Relaxed surfaces of Zr6Os2Ru (I4/mmm)

Miller indices refer to the conventional cell with roughly a = 3.2 Å, c = 33.0 Å. A slab's termination, or an adsorbate's site, needn't be the most stable one. Unless it was free, the lattice is the bulk crystal's, which may come from another functional.

A (001) slab (2 Os, 1 Ru and 6 Zr atoms), relaxed in r2SCAN:
9
Lattice="3.2934 0 0 0 3.2934 0 0 0 28.8202" pbc="T T F"
Zr 0 0 7.521
Os 1.647 1.647 8.983
Zr 0 0 10.731
Zr 1.647 1.647 12.802
Ru 0 0 14.41
Zr 1.647 1.647 16.018
Zr 0 0 18.089
Os 1.647 1.647 19.837
Zr 0 0 21.299

A (109) slab (10 Os, 5 Ru and 30 Zr atoms), relaxed in r2SCAN:
45
Lattice="3.2934 0 0 -1.6467 21.7341 0 0 0 24.8616" pbc="T T F"
Zr 1.647 5.357 7.412
Zr 1.647 19.77 7.375
Zr 0 12.574 7.483
Zr 1.647 1.172 7.7
Zr 1.647 15.592 7.728
Zr 0 8.437 7.754
Os 0 3.347 7.866
Ru 1.647 10.586 7.904
Os 0 17.786 7.868
Os 0 1.029 9.964
Zr 1.647 3.386 10.002
Zr 0 5.99 10.016
Ru 1.647 8.276 9.994
Zr 0 10.615 10.045
Os 0 15.499 10.008
Zr 1.647 17.849 9.999
Zr 0 20.46 9.994
Zr 1.647 13.211 10.081
Zr 1.647 1.043 12.259
Zr 0 8.258 12.29
Zr 1.647 15.528 12.308
Ru 1.647 6.014 12.431
Os 1.647 20.502 12.388
Os 0 13.259 12.474
Zr 0 3.77 12.572
Zr 1.647 10.984 12.602
Zr 0 18.233 12.554
Zr 0 1.412 14.816
Zr 0 6.037 14.845
Zr 0 20.551 14.78
Ru 1.647 3.751 14.868
Zr 1.647 8.642 14.859
Os 0 10.998 14.898
Zr 1.647 13.301 14.868
Zr 0 15.913 14.862
Os 1.647 18.262 14.854
Ru 1.647 1.441 16.957
Os 0 8.68 16.995
Os 1.647 15.975 16.993
Zr 0 3.59 17.107
Zr 0 18.169 17.133
Zr 1.647 10.856 17.161
Zr 1.647 6.67 17.449
Zr 1.647 21.187 17.379
Zr 0 13.992 17.486
